Relaxed point defects in Mg2C (Fm-3m)

Each is one defect in a periodic cell, named by the atoms that it adds and removes. Nearby atoms may have rearranged, and its site needn't be the most stable one. Unless it was free, the lattice is the bulk crystal's, which may come from another functional.

Li in place of one Mg atom (C48LiMg95, charge -1), relaxed in r2SCAN:
144
Lattice="5.4218 -10.8435 -5.4218 -5.4218 -5.4218 -10.8435 2.7109 10.8435 -8.1327" pbc="T T T"
C 2.675 -2.672 -21.649
Mg 4.067 -4.066 -20.466
Mg 1.344 -9.477 -20.334
Mg 1.368 -6.765 -20.343
Mg 1.355 -4.045 -20.334
Mg 1.347 -1.34 -20.323
C 2.709 -5.421 -18.988
C -0.011 -2.701 -18.968
C 2.705 0.008 -18.968
Mg 4.064 -4.065 -17.687
Mg 1.375 -12.197 -17.622
Mg 1.358 -9.491 -17.621
Mg 1.355 -6.778 -17.631
Mg 1.353 -4.066 -17.625
Mg -1.359 -4.049 -17.617
Mg 1.351 -1.354 -17.616
Mg 4.065 -1.359 -17.624
Mg -1.359 -1.329 -17.617
Mg -1.359 1.42 -17.62
Mg 1.352 1.357 -17.619
Mg -1.355 4.2 -17.622
C -0.001 -10.858 -16.268
C 2.713 -8.142 -16.266
C -0.004 -5.426 -16.267
C -2.716 -2.705 -16.252
C 2.708 -2.715 -16.275
C -0.003 0.008 -16.263
C 5.414 -0.009 -16.274
C -2.714 2.725 -16.265
C 2.718 2.702 -16.26
C 0.038 5.384 -16.227
Mg 1.357 -12.331 -14.911
Mg -1.355 -12.199 -14.892
Mg 1.357 -9.555 -14.911
Mg -1.354 -9.493 -14.912
Mg -1.358 -6.78 -14.9
Mg 1.351 -6.809 -14.916
Mg 4.063 -6.782 -14.912
Mg -1.357 -4.067 -14.906
Mg 1.352 -4.08 -14.914
Mg 4.064 -4.07 -14.938
Mg -1.359 -1.353 -14.912
Mg 1.356 -1.361 -14.91
Mg 4.062 -1.361 -14.911
Mg 6.77 -1.365 -14.924
Mg 1.355 1.348 -14.906
Mg -1.361 1.359 -14.91
Mg 4.069 1.353 -14.908
Mg -1.338 4.068 -14.91
Mg 1.369 4.055 -14.901
C 2.715 -10.858 -13.553
C 0 -8.146 -13.557
C 2.705 -5.433 -13.562
C 0.01 -2.708 -13.564
C 5.414 -2.721 -13.562
C -2.707 0.012 -13.561
C 2.721 -0.004 -13.552
C 8.095 -0.039 -13.593
C -2.71 -5.422 -13.539
C 0.01 2.704 -13.546
C 2.719 5.414 -13.546
Mg 1.338 -12.2 -12.199
Mg -1.359 -9.476 -12.197
Mg 1.354 -9.496 -12.201
Mg 4.064 -9.499 -12.196
Mg -4.085 -6.778 -12.199
Mg -1.369 -6.768 -12.188
Mg 1.341 -6.784 -12.201
Mg 4.057 -6.784 -12.196
Mg 1.352 -4.073 -12.202
Mg 4.062 -4.07 -12.217
Mg -1.355 -4.047 -12.2
Mg 1.363 -1.359 -12.196
Mg 4.068 -1.357 -12.198
Mg 6.779 -1.355 -12.218
Mg -1.344 -1.346 -12.205
Mg -1.337 1.358 -12.195
Mg 1.386 1.353 -12.191
Mg 4.136 1.353 -12.195
Mg 6.918 1.356 -12.2
Mg -1.355 4.066 -12.202
Mg 1.357 4.064 -12.191
Mg 4.071 4.064 -12.199
Mg 1.355 6.777 -12.203
Mg -4.067 -4.065 -12.057
C -2.671 -2.672 -10.881
C -0.004 5.419 -10.851
C 2.705 8.124 -10.852
C -2.713 -8.119 -10.843
C 2.707 -8.137 -10.842
C -0.015 -5.425 -10.847
C 5.412 -5.422 -10.846
C 2.704 -2.716 -10.845
C 0.017 0.005 -10.84
C 5.436 -0.003 -10.842
C 2.721 2.709 -10.839
C 5.414 5.43 -10.838
Mg 1.351 -9.494 -9.483
Mg 4.066 -9.488 -9.483
Mg -1.357 -6.779 -9.47
Mg 1.35 -6.777 -9.489
Mg 4.062 -6.778 -9.478
Li -4.063 -4.065 -9.481
Mg -1.491 -4.068 -9.488
Mg 1.287 -4.068 -9.49
Mg 4.037 -4.068 -9.493
Mg -1.352 -1.357 -9.504
Mg 1.359 -1.359 -9.482
Mg 4.075 -1.356 -9.489
Mg -1.352 1.35 -9.484
Mg 1.36 1.355 -9.472
Mg 4.069 1.355 -9.487
Mg 1.354 4.065 -9.487
Mg 4.06 4.069 -9.489
Mg 1.353 6.772 -9.491
Mg 4.065 6.78 -9.486
C 5.418 -8.129 -8.116
C 2.699 -5.42 -8.135
C -0.013 -2.711 -8.13
C 5.415 -2.713 -8.132
C 2.713 0.001 -8.124
C -0.001 2.712 -8.127
C 2.706 5.428 -8.13
Mg 4.065 -9.509 -6.779
Mg 1.368 -6.781 -6.776
Mg 4.075 -6.788 -6.765
Mg -1.355 -4.087 -6.777
Mg 1.351 -4.067 -6.778
Mg 4.065 -4.075 -6.779
Mg -1.364 -1.367 -6.786
Mg 1.345 -1.355 -6.774
Mg 4.062 -1.357 -6.772
Mg 1.351 4.068 -6.773
Mg 1.355 6.78 -6.777
Mg 1.354 1.358 -6.744
C 2.727 -8.136 -5.42
C -2.711 -2.712 -5.437
C 2.707 -2.712 -5.419
C 0.002 0.004 -5.41
Mg 1.351 -4.07 -4.064
Mg -1.357 -1.358 -4.079
Mg 1.355 -1.352 -4.061
Mg 1.35 4.073 -4.061
Mg 1.353 1.359 -3.992

One Mg vacancy (C20Mg39), relaxed in r2SCAN:
59
Lattice="-2.7109 5.4218 8.1327 8.1327 5.4218 2.7109 2.7109 5.4218 -8.1327" pbc="T T T"
Mg 4.058 6.764 -4.467
Mg 6.742 9.448 -4.077
Mg 9.455 9.497 -4.101
C 2.691 5.432 -2.765
C 5.433 8.148 -2.737
C 8.159 10.828 -2.7
Mg 4.017 6.828 -1.559
Mg 1.39 4.058 -1.389
Mg 4.087 4.129 -1.369
Mg 1.251 6.764 -1.352
Mg 6.777 6.785 -1.355
Mg 1.333 9.47 -1.362
Mg 6.777 9.488 -1.355
Mg 9.499 9.528 -1.39
Mg 6.777 12.191 -1.355
Mg 9.481 12.257 -1.352
Mg 4.056 9.528 -1.321
C 2.789 2.821 -0.081
C 5.424 5.432 -0.037
C 2.701 8.14 -0.03
C 8.122 8.148 0.027
C 5.395 10.828 -0.011
C 8.095 13.544 -0.002
Mg 4.073 4.084 1.333
Mg 6.773 6.719 1.348
Mg 4.063 6.79 1.251
Mg 1.355 3.828 1.355
Mg 1.355 6.777 1.355
Mg 6.812 9.448 1.366
Mg 4.1 9.497 1.39
Mg 1.355 9.727 1.355
Mg 6.574 12.148 1.405
Mg 3.666 12.212 1.364
C 8.052 16.155 2.633
C 2.741 5.414 2.701
C 0.01 8.14 2.741
C 5.476 8.122 2.691
C 8.103 10.836 2.721
C 5.368 13.544 2.73
C -0.078 2.821 2.791
C 2.791 10.733 2.789
Mg 4.27 6.727 4.017
Mg 1.321 4.058 4.1
Mg 1.46 6.764 4.063
Mg 7.178 6.79 4.058
Mg 4.08 9.425 4.087
Mg 1.378 9.47 4.073
Mg 6.771 9.506 4.089
Mg 4.07 12.141 4.074
Mg 6.781 12.212 4.171
Mg -1.306 6.828 4.27
C 2.748 8.122 5.424
C 0.02 5.432 5.476
C 5.419 10.854 5.459
Mg 1.363 6.836 6.773
Mg 4.066 9.488 6.777
Mg 6.757 9.551 6.791
Mg -1.347 6.764 7.178
Mg 4.053 9.425 9.468

One interstitial H atom (C48HMg96, charge +1), relaxed in r2SCAN:
145
Lattice="5.4218 -10.8435 -5.4218 -5.4218 -5.4218 -10.8435 2.7109 10.8435 -8.1327" pbc="T T T"
H 2.712 -5.417 -23.331
Mg 1.358 -9.489 -20.331
Mg 1.364 -6.773 -20.311
Mg 1.363 -4.073 -20.309
Mg 4.065 -4.072 -20.31
Mg 1.357 -1.357 -20.332
C 0.007 -8.126 -18.977
C 2.713 -5.42 -18.965
C 0.007 -2.72 -18.977
Mg 1.353 -12.18 -17.619
Mg 1.355 -9.473 -17.62
Mg 1.357 -6.771 -17.605
Mg -1.353 -4.076 -17.619
Mg 1.358 -4.062 -17.605
Mg 4.068 -4.067 -17.605
Mg -1.348 -1.38 -17.619
Mg 1.36 -1.355 -17.621
Mg 4.071 -1.357 -17.621
Mg -1.352 1.31 -17.625
Mg 1.362 1.354 -17.618
Mg -1.262 3.977 -17.581
C 0.002 -10.825 -16.264
C 2.712 -8.127 -16.26
C 0.001 -5.418 -16.257
C -2.708 -2.719 -16.261
C 2.714 -2.707 -16.259
C -0.001 -0.004 -16.265
C -2.708 2.717 -16.282
C 5.433 -0.001 -16.249
Mg -1.351 -12.152 -14.913
Mg 1.356 -12.152 -14.914
Mg -1.352 -9.463 -14.906
Mg 1.36 -9.462 -14.906
Mg -1.353 -6.767 -14.907
Mg 1.359 -6.765 -14.902
Mg 4.069 -6.778 -14.901
Mg -1.353 -4.059 -14.908
Mg 1.357 -4.061 -14.901
Mg 4.068 -4.069 -14.901
Mg -1.355 -1.353 -14.908
Mg 1.347 -1.356 -14.908
Mg 4.051 -1.357 -14.908
Mg 6.746 -1.392 -14.916
Mg -1.355 1.357 -14.91
Mg 1.346 1.355 -14.906
Mg 4.053 1.355 -14.908
Mg -1.359 4.072 -14.889
Mg 1.356 4.064 -14.911
C 0.002 -13.561 -13.571
C -2.708 -10.84 -13.552
C 2.713 -10.84 -13.554
C -2.713 0.003 -13.554
C 2.697 0 -13.555
C -0.006 2.715 -13.554
C 0.001 8.129 -13.553
C 0.004 -8.124 -13.548
C -2.717 -5.42 -13.538
C 2.719 -5.419 -13.548
C -0.002 -2.711 -13.549
C 5.419 -2.72 -13.547
C 5.417 2.719 -13.548
Mg 1.362 -12.198 -12.2
Mg -1.348 -9.489 -12.196
Mg 1.363 -9.486 -12.198
Mg 4.07 -9.488 -12.2
Mg -4.029 -6.811 -12.207
Mg -1.332 -6.774 -12.198
Mg 1.373 -6.776 -12.195
Mg 4.077 -6.779 -12.194
Mg -1.335 -4.065 -12.197
Mg 1.371 -4.065 -12.195
Mg 4.073 -4.069 -12.191
Mg -4.03 -4.032 -12.206
Mg -1.36 -1.352 -12.197
Mg 1.335 -1.357 -12.197
Mg 4.024 -1.355 -12.202
Mg 6.69 -1.447 -12.158
Mg -1.366 1.357 -12.197
Mg 1.332 1.356 -12.196
Mg 4.02 1.352 -12.202
Mg 6.685 1.447 -12.155
Mg -1.354 4.068 -12.183
Mg 1.356 4.067 -12.197
Mg 4.065 4.067 -12.194
Mg 1.356 6.775 -12.199
C 5.431 -0.002 -10.861
C 0.007 -10.846 -10.843
C -2.699 -8.14 -10.839
C 2.721 -8.135 -10.838
C 0.021 -5.421 -10.841
C 5.431 -5.429 -10.839
C -2.703 -2.703 -10.839
C 2.716 -2.711 -10.841
C -0.004 -0.001 -10.843
C 2.708 2.706 -10.844
C 0.005 5.422 -10.837
C 2.714 8.139 -10.829
Mg 1.363 -9.487 -9.488
Mg 4.074 -9.493 -9.491
Mg -1.306 -6.775 -9.493
Mg 1.384 -6.778 -9.485
Mg 4.079 -6.782 -9.486
Mg -1.306 -4.068 -9.492
Mg 1.382 -4.067 -9.483
Mg 4.079 -4.071 -9.482
Mg -1.352 -1.354 -9.486
Mg 1.359 -1.358 -9.487
Mg 4.069 -1.361 -9.488
Mg 1.357 1.348 -9.487
Mg 4.069 1.35 -9.489
Mg -1.352 1.356 -9.487
Mg 1.355 4.052 -9.486
Mg 4.067 4.054 -9.485
Mg 1.359 6.757 -9.486
Mg 4.071 6.76 -9.487
Mg -3.972 -3.974 -9.446
C 0.007 -8.133 -8.13
C 5.426 -8.141 -8.118
C -2.715 -5.422 -8.15
C 2.724 -5.422 -8.127
C 0.007 -2.714 -8.132
C 2.717 -0.004 -8.135
C 0.004 2.704 -8.13
C 2.716 5.404 -8.132
Mg 4.035 -9.454 -6.784
Mg 1.357 -6.777 -6.774
Mg 4.069 -6.76 -6.775
Mg -1.353 -4.064 -6.778
Mg 1.36 -4.067 -6.775
Mg 4.068 -4.054 -6.775
Mg -1.35 -1.355 -6.776
Mg 1.361 -1.362 -6.778
Mg 4.07 -1.354 -6.776
Mg 1.359 1.343 -6.778
Mg 1.361 4.039 -6.775
Mg 1.365 6.729 -6.781
C 0 -5.421 -5.422
C 2.714 -2.706 -5.416
C 0.003 -0.004 -5.42
Mg 1.359 -4.065 -4.066
Mg -1.352 -1.356 -4.068
Mg 1.356 -1.353 -4.069
Mg 1.357 1.352 -4.069
Mg 1.365 4.064 -4.066
C 0.003 -0.004 -0.058

One interstitial H atom (C48HMg96, charge -1), relaxed in r2SCAN:
145
Lattice="5.4218 -10.8435 -5.4218 -5.4218 -5.4218 -10.8435 2.7109 10.8435 -8.1327" pbc="T T T"
C 2.713 -2.71 -21.62
Mg 1.354 -9.487 -20.33
Mg 1.356 -6.777 -20.335
Mg 1.358 -4.064 -20.34
Mg 4.068 -4.065 -20.34
Mg 1.357 -1.355 -20.34
C 2.712 -5.427 -18.976
C -0.007 -2.711 -18.977
Mg 1.331 -12.226 -17.593
Mg 1.356 -9.494 -17.619
Mg 1.357 -6.781 -17.624
Mg -1.357 -4.065 -17.623
Mg 1.356 -4.068 -17.628
Mg 4.067 -4.066 -17.627
Mg -1.354 -1.355 -17.621
Mg 1.356 -1.355 -17.626
Mg 4.068 -1.355 -17.627
Mg -1.355 1.362 -17.621
Mg 1.359 1.36 -17.625
Mg -1.356 4.075 -17.622
H 0.001 -13.556 -16.265
C 0.001 -10.776 -16.265
C 2.719 -8.129 -16.264
C 0 -5.424 -16.269
C -2.704 -2.71 -16.266
C 2.711 -2.712 -16.269
C 0.002 0.002 -16.268
C -2.71 2.71 -16.261
Mg -1.329 -12.224 -14.937
Mg 1.329 -12.221 -14.935
Mg -1.353 -9.492 -14.912
Mg 1.355 -9.493 -14.91
Mg -1.357 -6.782 -14.911
Mg 1.354 -6.78 -14.91
Mg 4.066 -6.777 -14.91
Mg -1.358 -4.068 -14.909
Mg 1.352 -4.069 -14.913
Mg 4.066 -4.066 -14.912
Mg -1.357 -1.356 -14.91
Mg 1.354 -1.357 -14.913
Mg 4.068 -1.353 -14.913
Mg 6.777 -1.348 -14.911
Mg -1.355 1.357 -14.91
Mg 1.358 1.357 -14.911
Mg 4.073 1.357 -14.91
Mg -1.354 4.068 -14.913
Mg 1.359 4.068 -14.913
C 2.711 -10.842 -13.553
C 0.001 -8.131 -13.551
C -2.713 -5.424 -13.555
C 2.709 -5.424 -13.555
C 0 -2.712 -13.563
C 5.413 -2.713 -13.558
C -2.711 0 -13.554
C 2.706 -0.004 -13.557
C 0.003 2.712 -13.555
C 5.352 2.711 -13.555
Mg 1.354 -12.201 -12.204
Mg -1.355 -9.486 -12.2
Mg 1.354 -9.488 -12.198
Mg 4.064 -9.487 -12.194
Mg -4.069 -6.773 -12.198
Mg -1.357 -6.778 -12.199
Mg 1.349 -6.781 -12.196
Mg 4.065 -6.776 -12.195
Mg -1.362 -4.066 -12.2
Mg 1.351 -4.067 -12.201
Mg 4.064 -4.064 -12.201
Mg -4.092 -4.042 -12.175
Mg -1.361 -1.356 -12.199
Mg 1.352 -1.356 -12.202
Mg 4.065 -1.352 -12.204
Mg 6.776 -1.349 -12.202
Mg -1.355 1.353 -12.196
Mg 1.358 1.357 -12.198
Mg 4.07 1.358 -12.201
Mg 6.8 1.382 -12.228
Mg -1.353 4.066 -12.199
Mg 1.36 4.069 -12.199
Mg 4.073 4.067 -12.2
Mg 1.361 6.782 -12.203
C -0.002 -10.84 -10.843
C -2.708 -8.133 -10.844
C 2.706 -8.131 -10.845
C 0.001 -5.424 -10.846
C 5.42 -5.415 -10.846
C -2.641 -2.71 -10.845
C 2.707 -2.71 -10.846
C 0.004 0.006 -10.843
C 5.42 0.001 -10.846
C 2.711 2.714 -10.837
C 0.002 5.425 -10.845
Mg 1.355 -9.487 -9.49
Mg 4.067 -9.485 -9.485
Mg -1.355 -6.776 -9.49
Mg 1.355 -6.778 -9.488
Mg 4.065 -6.777 -9.482
Mg -1.361 -4.064 -9.49
Mg 1.35 -4.066 -9.488
Mg 4.064 -4.067 -9.487
Mg -4.096 -4.034 -9.518
Mg -1.362 -1.356 -9.49
Mg 1.352 -1.355 -9.489
Mg 4.065 -1.355 -9.49
Mg -1.356 1.353 -9.487
Mg 1.357 1.359 -9.487
Mg 4.068 1.358 -9.49
Mg 1.358 4.07 -9.487
Mg 4.068 4.069 -9.491
Mg 1.356 6.782 -9.489
Mg 4.067 6.782 -9.489
C 5.42 -8.132 -8.202
C 2.711 -10.844 -8.136
C -0.001 -8.133 -8.137
C -2.711 -5.42 -8.136
C 2.71 -5.422 -8.132
C 0 -2.709 -8.13
C 5.42 -2.709 -8.139
C 2.708 0 -8.132
C 0 2.713 -8.131
C 2.71 5.425 -8.131
C 2.709 10.777 -8.134
Mg 4.093 -9.462 -6.753
Mg 1.36 -6.779 -6.777
Mg 4.093 -6.804 -6.751
Mg -1.355 -4.064 -6.78
Mg 1.355 -4.066 -6.777
Mg 4.066 -4.072 -6.777
Mg -1.355 -1.355 -6.778
Mg 1.352 -1.359 -6.775
Mg 4.067 -1.359 -6.779
Mg 1.355 1.357 -6.774
Mg 1.354 4.069 -6.772
Mg 1.354 6.782 -6.776
C -0.001 -5.418 -5.422
C -2.707 -2.711 -5.423
C 2.707 -2.709 -5.424
C 0.001 -0.002 -5.424
Mg 1.356 -4.065 -4.069
Mg -1.355 -1.354 -4.069
Mg 1.354 -1.356 -4.067
Mg 1.353 1.357 -4.061
Mg 1.354 4.066 -4.06
C 2.712 -5.418 -2.712
C -0.001 -2.711 -2.716

One interstitial Na atom (C48Mg96Na, charge +1), relaxed in r2SCAN:
145
Lattice="5.4218 -10.8435 -5.4218 -5.4218 -5.4218 -10.8435 2.7109 10.8435 -8.1327" pbc="T T T"
C 2.71 -2.718 -21.687
Mg 1.355 -9.483 -20.332
Mg 1.355 -6.783 -20.332
Mg 1.356 -4.087 -20.333
Mg 4.065 -4.067 -20.33
Mg 1.356 -1.395 -20.334
C 2.709 -5.424 -18.974
C -0.002 -2.719 -18.979
C 5.415 -2.712 -18.975
C 2.725 -0.017 -18.96
Mg 1.359 -12.181 -17.623
Mg 1.358 -9.479 -17.621
Mg 1.357 -6.772 -17.623
Mg -1.354 -4.067 -17.624
Mg 1.351 -4.063 -17.627
Mg 4.047 -4.067 -17.621
Mg -1.357 -1.356 -17.618
Mg 1.347 -1.355 -17.621
Mg 4.049 -1.359 -17.619
Mg -1.355 1.357 -17.579
Mg 1.354 1.359 -17.58
Mg -1.355 4.065 -17.581
C 0.017 -10.858 -16.282
C 2.719 -8.129 -16.26
C 0.014 -5.406 -16.284
C -2.709 -2.704 -16.263
C 2.698 -2.711 -16.266
C -0.003 0.005 -16.257
C 5.414 -0.002 -16.266
C -2.71 2.711 -16.258
C 2.709 2.709 -16.258
C -0.002 5.422 -16.258
Mg -1.269 -9.572 -14.995
Mg -1.272 -6.692 -14.996
Mg -1.355 -12.238 -14.91
Mg 1.359 -12.199 -14.912
Mg 1.397 -9.486 -14.909
Mg 1.394 -6.778 -14.909
Mg 4.085 -6.778 -14.905
Mg 1.346 -4.064 -14.917
Mg 4.047 -4.067 -14.915
Mg -1.361 -4.026 -14.909
Mg 1.345 -1.354 -14.912
Mg 4.043 -1.358 -14.914
Mg 6.736 -1.358 -14.912
Mg -1.361 -1.333 -14.907
Mg -1.356 1.367 -14.886
Mg 1.352 1.355 -14.889
Mg 4.063 1.352 -14.909
Mg -1.358 4.07 -14.888
Mg 1.351 4.063 -14.892
C -2.71 -10.82 -13.555
C 2.718 -10.842 -13.555
Na -2.71 -8.132 -13.552
C -0.024 -8.133 -13.554
C -2.712 -5.446 -13.554
C 2.715 -5.425 -13.557
C -0.006 -2.702 -13.557
C 5.414 -2.715 -13.56
C -2.711 0.012 -13.551
C 2.707 -0.003 -13.556
C 5.42 2.703 -13.554
C 2.695 5.404 -13.568
C 8.115 0.013 -13.538
C 0 2.714 -13.541
Mg 1.357 -12.201 -12.198
Mg 1.395 -9.487 -12.2
Mg 4.083 -9.485 -12.202
Mg 1.393 -6.779 -12.201
Mg 4.086 -6.778 -12.199
Mg 1.355 -4.066 -12.209
Mg 4.066 -4.071 -12.21
Mg -4.066 -4.028 -12.199
Mg -1.358 -4.025 -12.201
Mg 1.354 -1.354 -12.21
Mg 4.063 -1.367 -12.21
Mg 6.774 -1.365 -12.199
Mg -1.355 -1.333 -12.198
Mg 4.065 1.332 -12.2
Mg 6.773 1.338 -12.197
Mg -1.353 1.365 -12.188
Mg 1.356 1.353 -12.189
Mg 4.069 4.024 -12.198
Mg -1.355 4.07 -12.189
Mg 1.356 4.064 -12.189
Mg 1.317 6.778 -12.197
Mg -1.271 -9.573 -12.113
Mg -4.154 -6.694 -12.114
Mg -1.27 -6.691 -12.115
C -2.711 -8.132 -10.867
C 2.71 -2.715 -10.858
C 2.718 -8.132 -10.845
C 0.016 -5.405 -10.83
C 5.424 -5.421 -10.846
C -2.71 -2.704 -10.845
C 0.003 0.002 -10.843
C 5.422 -0.013 -10.847
C 2.717 2.701 -10.841
C -0.005 5.423 -10.841
Mg 1.355 -9.49 -9.486
Mg 4.066 -9.487 -9.49
Mg 1.358 -6.777 -9.487
Mg 4.068 -6.778 -9.49
Mg -4.068 -4.066 -9.486
Mg -1.354 -4.063 -9.488
Mg 1.359 -4.063 -9.505
Mg 4.067 -4.071 -9.51
Mg -1.353 -1.353 -9.49
Mg 1.357 -1.356 -9.511
Mg 4.066 -1.368 -9.511
Mg 4.072 1.332 -9.492
Mg -1.332 1.356 -9.484
Mg 1.366 1.352 -9.486
Mg 4.071 4.025 -9.489
Mg 1.364 4.063 -9.482
Mg 1.316 6.777 -9.489
Mg -1.357 -6.777 -9.449
Mg 3.982 6.691 -9.401
C 5.422 -8.127 -8.134
C 2.713 -5.422 -8.14
C 0.001 -2.71 -8.14
C 5.42 -2.712 -8.141
C 2.714 -0.006 -8.141
C 0.012 2.71 -8.132
C 2.697 5.404 -8.115
Mg 4.062 -9.489 -6.777
Mg 1.354 -6.781 -6.778
Mg 4.068 -6.779 -6.78
Mg -1.358 -4.068 -6.778
Mg 1.357 -4.067 -6.816
Mg 4.066 -4.066 -6.818
Mg -1.355 -1.355 -6.779
Mg 1.358 -1.359 -6.82
Mg 4.066 -1.359 -6.819
Mg 1.363 1.354 -6.777
Mg 1.36 4.062 -6.772
Mg 1.353 6.771 -6.775
C 2.711 -2.712 -5.398
C -0.014 0.015 -5.439
Mg 1.271 -1.273 -4.154
Mg 1.271 -4.154 -4.149
Mg -1.395 -1.357 -4.066
Mg 1.355 1.393 -4.065
Mg 1.355 4.085 -4.065
C 0.024 -2.711 -2.711

One interstitial B atom (BC20Mg40, charge -1), loosely relaxed in r2SCAN:
61
Lattice="-2.7109 5.4218 8.1327 8.1327 5.4218 2.7109 -8.1327 5.4218 -2.7109" pbc="T T T"
Mg -4.059 4.07 -1.354
Mg -6.768 6.772 -1.357
C -2.71 2.711 0
C -5.428 5.405 0.008
C -2.71 8.132 -0.001
Mg -4.062 6.769 1.344
Mg -4.061 9.493 1.347
Mg -4.071 4.06 1.361
Mg -1.365 4.076 1.35
Mg 1.361 4.071 1.354
Mg 4.059 4.061 1.354
Mg -6.79 6.732 1.37
Mg -1.347 6.784 1.356
Mg 1.351 6.771 1.355
Mg -1.347 9.484 1.359
Mg 1.35 9.488 1.354
C 0.002 8.132 2.639
C -0.027 2.714 2.689
C -2.702 5.439 2.715
C 2.706 5.44 2.721
B -8.131 8.132 2.69
C -5.395 8.133 2.682
C -2.702 10.826 2.716
Mg -9.471 9.528 4.044
Mg -6.8 9.529 4.046
Mg -1.341 4.108 4.079
Mg 1.34 4.114 4.083
Mg -4.066 6.773 4.071
Mg -1.338 6.822 4.079
Mg 1.342 6.828 4.083
Mg 4.064 6.782 4.074
Mg 6.767 6.773 4.062
Mg -1.341 9.433 4.08
Mg 1.339 9.438 4.082
Mg -4.069 9.493 4.072
Mg -1.339 12.149 4.082
Mg -4.066 12.196 4.06
C 0 5.653 5.422
C -2.784 8.131 5.417
C 2.781 8.133 5.424
C -0.002 10.612 5.42
C -5.432 10.86 5.415
C -2.739 13.554 5.447
Mg -4.063 6.781 6.77
Mg -1.342 6.826 6.76
Mg 1.339 6.827 6.764
Mg -1.345 9.439 6.76
Mg 1.336 9.441 6.763
Mg -4.065 9.48 6.768
Mg 4.062 9.493 6.772
Mg -6.782 12.203 6.773
Mg -4.066 12.192 6.785
Mg -1.334 12.159 6.755
Mg 1.337 12.16 6.759
C -2.705 5.438 8.124
C -2.705 10.824 8.121
C 2.702 10.825 8.127
C -0.003 8.132 8.205
C 0.027 13.55 8.164
Mg 4.064 9.494 9.499
Mg 1.363 12.19 9.49

One interstitial B atom (BC20Mg40, atomic moments summing to 0.4 μB), loosely relaxed in r2SCAN:
61
Lattice="-2.7109 5.4218 8.1327 8.1327 5.4218 2.7109 -8.1327 5.4218 -2.7109" pbc="T T T"
Mg -6.772 6.77 -1.367
Mg -4.057 4.074 -1.344
C -2.711 2.71 0
C -5.426 5.419 0.005
C -2.71 8.132 -0.001
Mg -1.367 4.078 1.342
Mg 1.359 4.071 1.344
Mg -4.053 6.767 1.344
Mg -4.054 9.496 1.344
Mg -4.071 4.062 1.361
Mg -6.774 6.74 1.355
Mg -1.348 6.782 1.357
Mg 1.353 6.771 1.365
Mg 4.076 6.767 1.365
Mg -1.348 9.486 1.359
Mg 1.352 9.492 1.363
C -0.022 2.713 2.682
C -2.706 5.425 2.714
C 2.707 5.425 2.715
B -8.132 8.132 2.697
C -5.391 8.133 2.688
C 0.001 8.133 2.671
C -2.706 10.84 2.714
Mg -1.356 4.102 4.063
Mg 1.356 4.107 4.067
Mg -4.057 6.772 4.069
Mg -1.345 6.808 4.072
Mg 1.349 6.812 4.075
Mg 4.062 6.779 4.072
Mg 6.766 6.769 4.053
Mg -9.487 9.522 4.061
Mg -6.782 9.522 4.064
Mg -4.058 9.494 4.07
Mg -1.347 9.452 4.072
Mg 1.347 9.455 4.076
Mg -4.077 12.194 4.062
Mg -1.354 12.158 4.066
C 0 5.576 5.42
C -2.751 8.132 5.419
C 2.749 8.133 5.422
C -0.001 10.688 5.421
C -5.428 10.846 5.417
C -2.743 13.554 5.442
Mg -4.063 6.779 6.77
Mg -1.349 6.809 6.765
Mg 1.345 6.809 6.771
Mg -4.064 9.484 6.769
Mg -1.352 9.455 6.767
Mg 1.343 9.455 6.77
Mg 4.054 9.494 6.774
Mg -6.782 12.201 6.773
Mg -4.076 12.189 6.787
Mg -1.352 12.164 6.773
Mg 1.352 12.164 6.775
C -2.706 5.424 8.126
C -2.706 10.838 8.126
C 2.705 10.84 8.128
C -0.002 8.131 8.172
C 0.022 13.551 8.167
Mg 1.349 9.484 9.485
Mg 4.055 9.497 9.498
